Relaxed crystal structures

Li2AlGe (F-43m), relaxed in r2SCAN:
{"group": "F-43m", "cell": {"a": 6.356}, "sites": [["Ge", "4a", 0, 0, 0], ["Al", "4c", 0.25, 0.25, 0.25], ["Li", "4b", 0.5, 0.5, 0.5], ["Li", "4d", 0.75, 0.75, 0.75]]}

Li2AlGe (Fm-3m), relaxed in r2SCAN:
{"group": "Fm-3m", "cell": {"a": 6.228}, "sites": [["Ge", "4a", 0, 0, 0], ["Al", "4b", 0.5, 0.5, 0.5], ["Li", "8c", 0.25, 0.25, 0.25]]}

Li3Ge (Fm-3m), relaxed in r2SCAN:
{"group": "Fm-3m", "cell": {"a": 6.2}, "sites": [["Ge", "4a", 0, 0, 0], ["Li", "4b", 0.5, 0.5, 0.5], ["Li", "8c", 0.25, 0.25, 0.25]]}

LiBeGe (F-43m), relaxed in PBE:
{"group": "F-43m", "cell": {"a": 5.514}, "sites": [["Ge", "4a", 0, 0, 0], ["Be", "4c", 0.25, 0.25, 0.25], ["Li", "4b", 0.5, 0.5, 0.5]]}

LiGe (P4/mmm), relaxed in r2SCAN:
{"group": "P4/mmm", "cell": {"a": 2.743, "c": 4.115}, "sites": [["Ge", "1a", 0, 0, 0], ["Li", "1d", 0.5, 0.5, 0.5]]}

Li2GeSi (P4/mmm), relaxed in PBE:
{"group": "P4/mmm", "cell": {"a": 3.797, "c": 4.13}, "sites": [["Ge", "1a", 0, 0, 0], ["Si", "1c", 0.5, 0.5, 0], ["Li", "2e", 0, 0.5, 0.5]]}

Li3GeO (P4/mmm), relaxed in r2SCAN:
{"group": "P4/mmm", "cell": {"a": 2.835, "c": 7.559}, "sites": [["Ge", "1a", 0, 0, 0], ["Li", "2h", 0.5, 0.5, 0.2658], ["Li", "1b", 0, 0, 0.5], ["O", "1d", 0.5, 0.5, 0.5]]}

Li2SnGe (P4/mmm), relaxed in r2SCAN:
{"group": "P4/mmm", "cell": {"a": 4.118, "c": 4.275}, "sites": [["Ge", "1a", 0, 0, 0], ["Sn", "1c", 0.5, 0.5, 0], ["Li", "2e", 0, 0.5, 0.5]]}

LiBeGe (P-6m2), relaxed in PBE:
{"group": "P-6m2", "cell": {"a": 3.98, "c": 3.021}, "sites": [["Li", "1a", 0, 0, 0], ["Be", "1d", "1/3", "2/3", 0.5], ["Ge", "1f", "2/3", "1/3", 0.5]]}

Li2Ge (P6/mmm), relaxed in r2SCAN:
{"group": "P6/mmm", "cell": {"a": 4.364, "c": 2.685}, "sites": [["Ge", "1a", 0, 0, 0], ["Li", "2d", "1/3", "2/3", 0.5]]}

Li2Ge (P-3m1), relaxed in PBEsol:
{"group": "P-3m1", "cell": {"a": 4.342, "c": 2.694}, "sites": [["Ge", "1a", 0, 0, 0], ["Li", "2d", "1/3", "2/3", 0.4121]]}

LiGe (P-6m2), relaxed in r2SCAN:
{"group": "P-6m2", "cell": {"a": 2.948, "c": 4.298}, "sites": [["Ge", "1a", 0, 0, 0], ["Li", "1d", "1/3", "2/3", 0.5]]}

Li5Ge2 (R-3m), relaxed in r2SCAN:
{"group": "R-3m", "cell": {"a": 4.435, "c": 18.185}, "sites": [["Ge", "6c", 0, 0, 0.0693], ["Li", "6c", 0, 0, 0.2112], ["Li", "6c", 0, 0, 0.354], ["Li", "3b", 0, 0, 0.5]]}

Li4GaGe3 (P4/mmm), relaxed in r2SCAN:
{"group": "P4/mmm", "cell": {"a": 5.467, "c": 4.14}, "sites": [["Ga", "1a", 0, 0, 0], ["Ge", "1c", 0.5, 0.5, 0], ["Ge", "2f", 0, 0.5, 0], ["Li", "4k", 0.2531, 0.2531, 0.5]]}
